Relaxed surfaces of In2SrBa2O6 (C2/c)

Miller indices refer to the conventional cell with roughly a = 9.9 Å, b = 10.0 Å, c = 12.0 Å, beta = 144.2°. A slab's termination, or an adsorbate's site, needn't be the most stable one. Unless it was free, the lattice is the bulk crystal's, which may come from another functional.

A (11-2) slab (12 Ba, 12 In, 36 O and 6 Sr atoms), relaxed in r2SCAN:
66
Lattice="7.0668 0 0 0.1274 10.2269 0 0 0 31.5313" pbc="T T F"
O 3.702 9.822 8.123
Ba 1.897 1.412 8.461
In 5.562 10.125 8.712
O 0.364 9.15 8.985
O 6.415 1.568 9.58
O 2.935 3.196 9.852
Ba 6.538 6.904 10.263
Sr 2.863 8.476 10.278
O 1.771 6.089 10.53
O 5.139 9.49 10.748
In 3.504 4.959 10.819
In 0.145 10.205 10.933
O 2.097 0.562 11.136
O 5.576 4.501 11.22
Sr 4.255 1.85 11.481
Ba 0.712 3.257 11.469
O 4.247 6.784 11.964
O 0.804 8.584 12.165
O 6.764 1.045 12.752
O 3.226 4.135 12.815
In 1.637 0.042 13.324
In 5.157 5.148 13.3
Ba 1.759 6.504 13.349
Ba 5.218 8.849 13.333
O 3.528 1.058 13.814
O 0.098 4.15 13.876
O 6.13 6.772 14.495
O 2.752 8.584 14.545
Sr 2.498 3.316 15.044
Ba 5.973 1.926 15.064
O 1.172 0.714 15.391
O 4.694 4.508 15.417
In 3.187 0.04 15.766
In 6.784 5.154 15.766
O 1.808 5.8 16.115
O 5.33 9.594 16.141
Sr 4.004 6.991 16.487
Ba 0.529 8.382 16.467
O 3.75 1.723 16.986
O 0.372 3.536 17.036
O 6.404 6.158 17.655
O 2.974 9.249 17.717
In 4.738 0.038 18.207
Ba 1.284 1.459 18.198
Ba 4.743 3.804 18.183
In 1.345 5.16 18.231
O 3.276 6.173 18.717
O 6.805 9.262 18.779
O 5.699 1.724 19.367
O 2.255 3.523 19.567
Ba 5.79 7.051 20.062
Sr 2.247 8.457 20.05
O 0.926 5.807 20.311
O 4.405 9.746 20.396
In 6.357 0.102 20.598
In 2.999 5.348 20.712
O 1.364 0.817 20.783
O 4.731 4.219 21.002
Sr 3.639 1.831 21.254
Ba 7.031 3.404 21.269
O 3.567 7.112 21.679
O 7.154 8.74 21.951
O 6.138 1.157 22.546
In 0.94 0.182 22.819
Ba 4.605 8.896 23.071
O 2.8 0.485 23.408

A (11-1) slab (8 Ba, 8 In, 24 O and 4 Sr atoms), relaxed in r2SCAN with the first 17 atoms held:
44
Lattice="7.0668 0 0 -0.2824 7.1131 0 0 0 29.2344" pbc="T T F"
O 1.679 0.409 12.03
In 6.375 6.816 12.243
O 4.286 6.111 12.456
O 6.264 1.725 12.88
Sr 2.093 5.006 13.015
O 3.141 2.503 13.669
In 1.213 1.408 13.978
Ba 5.563 3.983 13.978
O -0.032 6.535 14.286
Ba 4.674 0.385 14.949
O 0.767 3.339 14.998
O 3.351 5.172 15.493
In 2.778 3.111 15.767
O 2.204 1.051 16.042
O 4.789 2.884 16.536
Ba 0.881 5.837 16.586
O 5.305 6.801 17.249
Ba 4.92 0.585 8.051
O 1.165 3.894 8.303
O 3.806 5.481 8.676
In 3.072 3.423 8.806
O 2.791 1.299 9.056
Ba 1.284 6.114 9.46
O 5.044 3.026 9.586
O 5.802 7.091 10.17
Ba 0.356 2.536 10.373
In 4.773 5.03 10.531
O 2.803 3.991 10.951
Sr 3.849 1.531 11.429
O 6.735 4.771 11.67
Ba 0.01 2.231 17.448
In 4.355 4.822 17.495
O 2.443 3.679 17.875
Sr 3.449 1.217 18.347
O 6.328 4.475 18.774
O 1.329 0.109 18.866
In 5.886 6.529 19.388
O 3.903 5.694 19.547
Sr 1.621 4.797 19.904
O 6.068 1.52 19.994
In 1.019 1.02 20.772
O 2.431 2.484 20.771
Ba 4.96 3.582 20.878
O -0.026 6.248 21.246
